Relaxed crystal structures

Mg2NiB6 (Pbam), relaxed in r2SCAN:
{"group": "Pbam", "cell": {"a": 8.767, "b": 11.073, "c": 3.285}, "sites": [["Mg", "4g", 0.8201, 0.0842, 0], ["Mg", "4g", 0.4449, 0.127, 0], ["Ni", "4g", 0.1418, 0.1818, 0], ["B", "4h", 0.056, 0.0658, 0.5], ["B", "4h", 0.2518, 0.0799, 0.5], ["B", "4h", 0.2944, 0.2383, 0.5], ["B", "4h", 0.1327, 0.3191, 0.5], ["B", "4h", 0.4843, 0.2882, 0.5], ["B", "4h", 0.097, 0.4742, 0.5]]}

MgPt3B2 (P6222), relaxed in r2SCAN:
{"group": "P6_222", "cell": {"a": 5.35, "c": 9.444}, "sites": [["Mg", "3a", 0, 0, 0], ["Pt", "3d", 0.5, 0, 0.5], ["Pt", "6f", 0.5, 0, 0.2091], ["B", "6i", 0.3856, 0.7712, 0]]}

MgB2C2 (Cmce), relaxed in PBEsol:
{"group": "Cmce", "cell": {"a": 10.883, "b": 9.429, "c": 7.391}, "sites": [["Mg", "8d", 0.152, 0, 0], ["Mg", "8f", 0, 0.2794, 0.9893], ["B", "8e", 0.25, 0.0942, 0.25], ["B", "8f", 0, 0.5883, 0.2765], ["B", "16g", 0.1277, 0.3408, 0.2451], ["C", "8e", 0.25, 0.9268, 0.25], ["C", "8f", 0, 0.9206, 0.2301], ["C", "16g", 0.1245, 0.1747, 0.2238]]}

MgB2C2 (P-31m), relaxed in PBEsol:
{"group": "P-31m", "cell": {"a": 4.746, "c": 7.23}, "sites": [["Mg", "1a", 0, 0, 0], ["Mg", "2d", "1/3", "2/3", 0.5], ["C", "6k", 0.3334, 0, 0.2562], ["B", "6k", 0.6661, 0, 0.251]]}

MgB2C2 (Pbcn), relaxed in PBEsol:
{"group": "Pbcn", "cell": {"a": 7.357, "b": 5.418, "c": 4.741}, "sites": [["Mg", "4c", 0, 0.1675, 0.25], ["C", "8d", 0.2341, 0.1259, 0.5798], ["B", "8d", 0.2451, 0.1233, 0.9121]]}

MgB2C2 (P2221), relaxed in PBEsol:
{"group": "P222_1", "cell": {"a": 5.441, "b": 4.741, "c": 7.33}, "sites": [["Mg", "2a", 0.0415, 0, 0], ["Mg", "2b", 0.7045, 0.5, 0], ["C", "2c", 0, 0.3286, 0.25], ["C", "2d", 0.5, 0.339, 0.25], ["C", "4e", 0.2486, 0.8344, 0.2662], ["B", "2c", 0, 0.6622, 0.25], ["B", "2d", 0.5, 0.6722, 0.25], ["B", "4e", 0.2562, 0.1665, 0.2548]]}

MgB2C2 (Pbcm), relaxed in r2SCAN:
{"group": "Pbcm", "cell": {"a": 5.461, "b": 4.742, "c": 7.299}, "sites": [["Mg", "4c", 0.1677, 0.25, 0], ["C", "4d", 0.1251, 0.5831, 0.25], ["C", "4d", 0.6266, 0.5929, 0.25], ["B", "4d", 0.1292, 0.9166, 0.25], ["B", "4d", 0.6159, 0.9259, 0.25]]}

MgB2C2 (Pmc21), relaxed in r2SCAN:
{"group": "Pmc2_1", "cell": {"a": 3.688, "b": 5.457, "c": 4.735}, "sites": [["Mg", "2a", 0, 0.1705, 0.24], ["C", "2b", 0.5, 0.1251, 0.574], ["C", "2b", 0.5, 0.6266, 0.5842], ["B", "2b", 0.5, 0.1285, 0.9078], ["B", "2b", 0.5, 0.6164, 0.9166]]}
